Relaxed structures from a DFT study of the etch step (*Si)3SiH + NH3(g) → (*Si)2SiH(NH2) + *SiH (NH3 breaking the Si-Si back bond) on Si(111), with one H on each top Si atom

They can include metastable forms and reference structures, such as a clean host or a free molecule. Learned potentials proposed many of the starting structures, and made any amorphous part.

A slab (H21NSi54), relaxed in r2SCAN+rVV10 with the first 27 atoms held:
76
Lattice="11.531 0 0 -5.7655 9.9861 0 0 0 25" pbc="T T F"
H 1.922 1.11 6
H 5.765 1.11 6
H 9.609 1.11 6
H 0 4.438 6
H 3.844 4.438 6
H 7.687 4.438 6
H -1.922 7.767 6
H 1.922 7.767 6
H 5.766 7.767 6
Si 1.922 1.11 7.496
Si 5.765 1.11 7.496
Si 9.609 1.11 7.496
Si 0 4.438 7.496
Si 3.844 4.438 7.496
Si 7.687 4.438 7.496
Si -1.922 7.767 7.496
Si 1.922 7.767 7.496
Si 5.766 7.767 7.496
Si 0 0 8.28
Si 3.844 0 8.28
Si 7.687 0 8.28
Si -1.922 3.329 8.28
Si 1.922 3.329 8.28
Si 5.766 3.329 8.28
Si -3.844 6.657 8.28
Si 0 6.657 8.28
Si 3.844 6.657 8.28
Si 0.001 0 10.629
Si 3.844 -0.001 10.629
Si 7.687 0 10.629
Si -1.922 3.328 10.629
Si 1.922 3.328 10.629
Si 5.766 3.329 10.63
Si -3.844 6.656 10.63
Si 0 6.657 10.629
Si 3.845 6.656 10.63
Si 0.001 2.219 11.416
Si 3.845 2.218 11.415
Si 7.688 2.218 11.416
Si -1.921 5.547 11.416
Si 1.922 5.548 11.413
Si 5.766 5.547 11.421
Si -3.843 8.875 11.414
Si 0.001 8.876 11.417
Si 3.844 8.876 11.413
Si 0 2.218 13.767
Si 3.846 2.215 13.766
Si 7.689 2.22 13.767
Si -1.923 5.545 13.767
Si 1.92 5.548 13.763
Si 5.772 5.543 13.776
Si -3.84 8.876 13.765
Si 0 8.876 13.769
Si 3.843 8.877 13.764
Si 1.923 1.108 14.528
Si 5.769 1.109 14.531
Si 9.61 1.109 14.529
Si 0.001 4.437 14.529
Si 3.842 4.436 14.521
Si 7.694 4.434 14.541
Si -1.92 7.763 14.53
Si 1.924 7.765 14.528
Si 5.766 7.769 14.521
H 1.925 1.107 16.024
H 5.767 1.11 16.026
H 9.611 1.105 16.024
H 0.004 4.438 16.024
H 3.821 4.428 16.018
H 7.694 4.434 16.035
H -1.923 7.765 16.025
H 1.928 7.763 16.024
H 5.761 7.787 16.018
H 5.261 5.078 17.637
H 6.231 6.368 17.782
N 6.056 5.44 18.151
H 5.746 5.565 19.108

A slab (H21NSi54), relaxed in r2SCAN+rVV10 with the first 27 atoms held:
76
Lattice="11.531 0 0 -5.7655 9.9861 0 0 0 25" pbc="T T F"
H 1.922 1.11 6
H 5.765 1.11 6
H 9.609 1.11 6
H 0 4.438 6
H 3.844 4.438 6
H 7.687 4.438 6
H -1.922 7.767 6
H 1.922 7.767 6
H 5.766 7.767 6
Si 1.922 1.11 7.496
Si 5.765 1.11 7.496
Si 9.609 1.11 7.496
Si 0 4.438 7.496
Si 3.844 4.438 7.496
Si 7.687 4.438 7.496
Si -1.922 7.767 7.496
Si 1.922 7.767 7.496
Si 5.766 7.767 7.496
Si 0 0 8.28
Si 3.844 0 8.28
Si 7.687 0 8.28
Si -1.922 3.329 8.28
Si 1.922 3.329 8.28
Si 5.766 3.329 8.28
Si -3.844 6.657 8.28
Si 0 6.657 8.28
Si 3.844 6.657 8.28
Si 0 0 10.628
Si 3.845 -0.001 10.627
Si 7.687 -0.001 10.627
Si -1.921 3.329 10.628
Si 1.922 3.329 10.628
Si 5.766 3.336 10.633
Si 0.001 6.658 10.627
Si 3.85 6.654 10.633
Si 7.681 6.654 10.633
Si 0.001 2.219 11.415
Si 3.846 2.219 11.409
Si 7.687 2.219 11.41
Si -1.921 5.549 11.41
Si 1.923 5.549 11.41
Si -3.842 8.876 11.41
Si 0.001 8.876 11.416
Si 3.844 8.875 11.41
Si 5.767 5.548 11.454
Si 0.001 2.219 13.767
Si 3.843 2.22 13.756
Si 7.69 2.22 13.758
Si -1.921 5.546 13.758
Si 1.923 5.546 13.759
Si 5.767 5.548 13.825
Si -3.844 8.877 13.758
Si 0.001 8.876 13.769
Si 3.846 8.877 13.758
Si 1.926 1.108 14.522
Si 5.767 1.113 14.521
Si 9.609 1.108 14.522
Si 0.002 4.44 14.523
Si 3.832 4.429 14.54
Si 7.703 4.43 14.54
Si -1.924 7.765 14.524
Si 1.927 7.765 14.522
Si 5.767 7.783 14.541
H 1.933 1.106 16.019
H 5.767 1.118 16.018
H 9.605 1.105 16.018
H 0.001 4.445 16.019
H 3.764 4.388 16.03
H 7.769 4.39 16.031
H -1.928 7.762 16.021
H 1.932 7.763 16.019
H 5.767 7.863 16.031
N 5.758 5.545 17.643
H 5.761 4.602 18.014
H 6.584 6.005 18.009
H 4.958 6.015 18.052

A slab (H21NSi54), relaxed in r2SCAN+rVV10 with the first 27 atoms held:
76
Lattice="11.531 0 0 -5.7655 9.9861 0 0 0 25" pbc="T T F"
H 1.922 1.11 6
H 5.765 1.11 6
H 9.609 1.11 6
H 0 4.438 6
H 3.844 4.438 6
H 7.687 4.438 6
H -1.922 7.767 6
H 1.922 7.767 6
H 5.766 7.767 6
Si 1.922 1.11 7.496
Si 5.765 1.11 7.496
Si 9.609 1.11 7.496
Si 0 4.438 7.496
Si 3.844 4.438 7.496
Si 7.687 4.438 7.496
Si -1.922 7.767 7.496
Si 1.922 7.767 7.496
Si 5.766 7.767 7.496
Si 0 0 8.28
Si 3.844 0 8.28
Si 7.687 0 8.28
Si -1.922 3.329 8.28
Si 1.922 3.329 8.28
Si 5.766 3.329 8.28
Si -3.844 6.657 8.28
Si 0 6.657 8.28
Si 3.844 6.657 8.28
Si -0.005 0.009 10.629
Si 7.693 0.009 10.629
Si -1.921 3.339 10.631
Si 1.922 3.334 10.631
Si 5.764 3.333 10.631
Si 0.023 6.638 10.644
Si 7.665 6.637 10.643
Si 3.844 6.664 10.641
Si -1.922 9.937 10.59
Si 3.844 2.165 11.309
Si 0.001 2.23 11.42
Si 7.688 2.23 11.418
Si -1.921 5.557 11.424
Si -3.851 8.87 11.39
Si 0.008 8.871 11.389
Si 3.845 8.886 11.43
Si 1.955 5.539 11.48
Si 5.734 5.539 11.479
Si 3.844 2.102 13.619
Si -3.823 8.93 13.728
Si -0.018 8.924 13.727
Si -0.002 2.268 13.773
Si 7.691 2.268 13.771
Si -1.919 5.576 13.776
Si 3.844 8.911 13.785
H 3.851 3.568 13.898
Si 1.932 5.612 13.855
Si 5.761 5.618 13.853
Si 1.919 1.142 14.504
Si 5.773 1.138 14.496
Si 9.61 1.15 14.534
Si -1.921 7.807 14.513
Si 1.875 7.852 14.526
Si 5.816 7.857 14.527
Si 0.004 4.481 14.563
Si 7.687 4.482 14.56
Si 3.848 5.149 15.175
H 1.99 1.128 15.998
H 5.7 1.129 15.992
H 9.61 1.151 16.03
H -1.92 7.83 16.009
H 1.819 7.91 16.018
H 5.871 7.91 16.019
H -0.042 4.446 16.057
H 7.731 4.446 16.055
H 3.84 6.341 16.087
H 3.946 2.922 16.209
N 3.832 3.91 16.359
H 3.924 4.166 17.328

A slab (H21NSi54), relaxed in r2SCAN+rVV10 with the first 27 atoms held:
76
Lattice="11.531 0 0 -5.7655 9.9861 0 0 0 25" pbc="T T F"
H 1.922 1.11 6
H 5.765 1.11 6
H 9.609 1.11 6
H 0 4.438 6
H 3.844 4.438 6
H 7.687 4.438 6
H -1.922 7.767 6
H 1.922 7.767 6
H 5.766 7.767 6
Si 1.922 1.11 7.496
Si 5.765 1.11 7.496
Si 9.609 1.11 7.496
Si 0 4.438 7.496
Si 3.844 4.438 7.496
Si 7.687 4.438 7.496
Si -1.922 7.767 7.496
Si 1.922 7.767 7.496
Si 5.766 7.767 7.496
Si 0 0 8.28
Si 3.844 0 8.28
Si 7.687 0 8.28
Si -1.922 3.329 8.28
Si 1.922 3.329 8.28
Si 5.766 3.329 8.28
Si -3.844 6.657 8.28
Si 0 6.657 8.28
Si 3.844 6.657 8.28
Si 3.839 0.028 10.643
Si -1.916 3.319 10.629
Si 1.928 3.325 10.631
Si 5.772 3.324 10.641
Si 7.661 6.647 10.643
Si -0.04 6.68 10.591
Si 3.85 6.653 10.631
Si -5.756 9.981 10.631
Si 1.933 9.985 10.629
Si 1.878 5.573 11.31
Si 0.011 2.213 11.42
Si 7.697 2.213 11.43
Si -1.929 5.543 11.39
Si -3.835 8.871 11.423
Si 0 8.885 11.39
Si 3.854 8.87 11.418
Si 3.853 2.249 11.48
Si 5.746 5.523 11.478
Si 1.82 5.604 13.62
Si -1.865 5.537 13.728
Si 0.032 8.836 13.728
Si 0.042 2.191 13.773
Si 7.718 2.2 13.785
Si -3.819 8.862 13.776
Si 3.889 8.853 13.771
Si 3.904 2.193 13.855
H 3.095 4.88 13.905
Si 5.825 5.505 13.852
Si 5.817 1.025 14.527
Si 9.645 1.087 14.534
Si 0.027 4.416 14.505
Si 7.792 4.434 14.526
Si -1.886 7.744 14.512
Si 1.95 7.756 14.495
Si 1.961 1.088 14.563
Si 5.804 7.741 14.56
Si 4.462 4.084 15.172
H 5.839 0.946 16.019
H 9.646 1.085 16.03
H 0.051 4.485 15.998
H 7.865 4.454 16.018
H -1.867 7.734 16.008
H 1.907 7.696 15.991
H 1.908 1.064 16.057
H 5.491 3.476 16.081
H 5.795 7.795 16.054
H 2.611 5.316 16.211
N 3.384 4.69 16.36
H 3.665 4.65 17.326

A slab (H21NSi54), relaxed in r2SCAN+rVV10 with the first 27 atoms held:
76
Lattice="11.531 0 0 -5.7655 9.9861 0 0 0 25" pbc="T T F"
H 1.922 1.11 6
H 5.765 1.11 6
H 9.609 1.11 6
H 0 4.438 6
H 3.844 4.438 6
H 7.687 4.438 6
H -1.922 7.767 6
H 1.922 7.767 6
H 5.766 7.767 6
Si 1.922 1.11 7.496
Si 5.765 1.11 7.496
Si 9.609 1.11 7.496
Si 0 4.438 7.496
Si 3.844 4.438 7.496
Si 7.687 4.438 7.496
Si -1.922 7.767 7.496
Si 1.922 7.767 7.496
Si 5.766 7.767 7.496
Si 0 0 8.28
Si 3.844 0 8.28
Si 7.687 0 8.28
Si -1.922 3.329 8.28
Si 1.922 3.329 8.28
Si 5.766 3.329 8.28
Si -3.844 6.657 8.28
Si 0 6.657 8.28
Si 3.844 6.657 8.28
Si 3.848 0.037 10.648
Si 1.914 3.323 10.645
Si 5.764 3.346 10.631
Si 9.6 3.317 10.629
Si 0.032 6.642 10.647
Si 3.856 6.646 10.631
Si -3.785 6.693 10.58
Si 1.909 9.977 10.63
Si 5.751 9.984 10.629
Si 5.846 5.594 11.314
Si -0.012 2.211 11.431
Si 7.671 2.21 11.412
Si -1.912 5.54 11.39
Si -3.843 8.889 11.391
Si -0.013 8.867 11.423
Si 3.829 8.864 11.412
Si 3.839 2.26 11.486
Si 1.954 5.522 11.484
H 4.503 4.806 13.632
Si 5.785 5.555 13.627
Si -2.015 5.521 13.726
Si -3.916 8.803 13.727
Si -0.046 2.191 13.787
Si 7.634 2.182 13.763
Si -0.052 8.843 13.777
Si 3.787 8.846 13.763
Si 3.759 2.167 13.866
Si 1.841 5.497 13.864
Si 1.842 0.994 14.533
Si 9.557 1.077 14.531
Si -0.134 4.425 14.531
Si 7.61 4.403 14.496
Si -1.987 7.727 14.512
Si 5.695 7.709 14.5
Si 5.72 1.073 14.558
Si 1.87 7.74 14.558
Si 3.182 4.052 15.166
H 1.824 0.922 16.025
H 9.555 1.076 16.027
H -0.207 4.445 16.023
H 7.611 4.45 15.991
H -1.998 7.72 16.008
H 5.74 7.689 15.994
H 5.78 1.062 16.054
H 2.148 3.462 16.083
H 1.891 7.797 16.054
N 4.424 4.77 16.158
H 4.996 4.13 16.693
H 4.126 5.523 16.765

A slab (H21NSi54), relaxed in r2SCAN+rVV10 with the first 27 atoms held:
76
Lattice="11.531 0 0 -5.7655 9.9861 0 0 0 25" pbc="T T F"
H 1.922 1.11 6
H 5.766 1.11 6
H 9.609 1.11 6
H 0 4.438 6
H 3.844 4.438 6
H 7.687 4.438 6
H -1.922 7.767 6
H 1.922 7.767 6
H 5.766 7.767 6
Si 1.922 1.11 7.496
Si 5.766 1.11 7.496
Si 9.609 1.11 7.496
Si 0 4.438 7.496
Si 3.844 4.438 7.496
Si 7.687 4.438 7.496
Si -1.922 7.767 7.496
Si 1.922 7.767 7.496
Si 5.766 7.767 7.496
Si 0 0 8.28
Si 3.844 0 8.28
Si 7.687 0 8.28
Si -1.922 3.329 8.28
Si 1.922 3.329 8.28
Si 5.766 3.329 8.28
Si -3.844 6.658 8.28
Si 0 6.658 8.28
Si 3.844 6.658 8.28
Si -0.005 0.01 10.629
Si 7.693 0.01 10.629
Si -1.922 3.34 10.631
Si 1.922 3.335 10.63
Si 5.765 3.333 10.63
Si 0.023 6.639 10.643
Si 7.664 6.637 10.643
Si 3.844 6.665 10.641
Si -1.922 9.937 10.59
Si 3.844 2.166 11.309
Si 0.001 2.231 11.418
Si 7.688 2.23 11.419
Si -1.921 5.558 11.423
Si -3.851 8.87 11.39
Si 0.008 8.871 11.39
Si 3.844 8.886 11.43
Si 1.954 5.541 11.479
Si 5.734 5.539 11.48
Si 3.847 2.103 13.619
Si -3.824 8.927 13.728
Si -0.018 8.928 13.727
Si -0.002 2.269 13.77
Si 7.691 2.268 13.772
Si -1.921 5.577 13.775
Si 3.844 8.912 13.785
H 3.846 3.569 13.899
Si 1.931 5.616 13.853
Si 5.759 5.616 13.854
Si 1.918 1.142 14.498
Si 5.772 1.14 14.501
Si 9.611 1.151 14.533
Si -1.92 7.808 14.512
Si 1.874 7.855 14.525
Si 5.815 7.855 14.526
Si 0.004 4.483 14.56
Si 7.687 4.482 14.562
Si 3.845 5.149 15.175
H 1.991 1.132 15.993
H 5.7 1.127 15.995
H 9.612 1.152 16.029
H -1.92 7.831 16.008
H 1.818 7.911 16.017
H 5.871 7.911 16.019
H -0.041 4.447 16.054
H 7.734 4.447 16.056
H 3.848 6.341 16.087
H 3.781 2.92 16.21
N 3.858 3.911 16.359
H 3.793 4.165 17.331
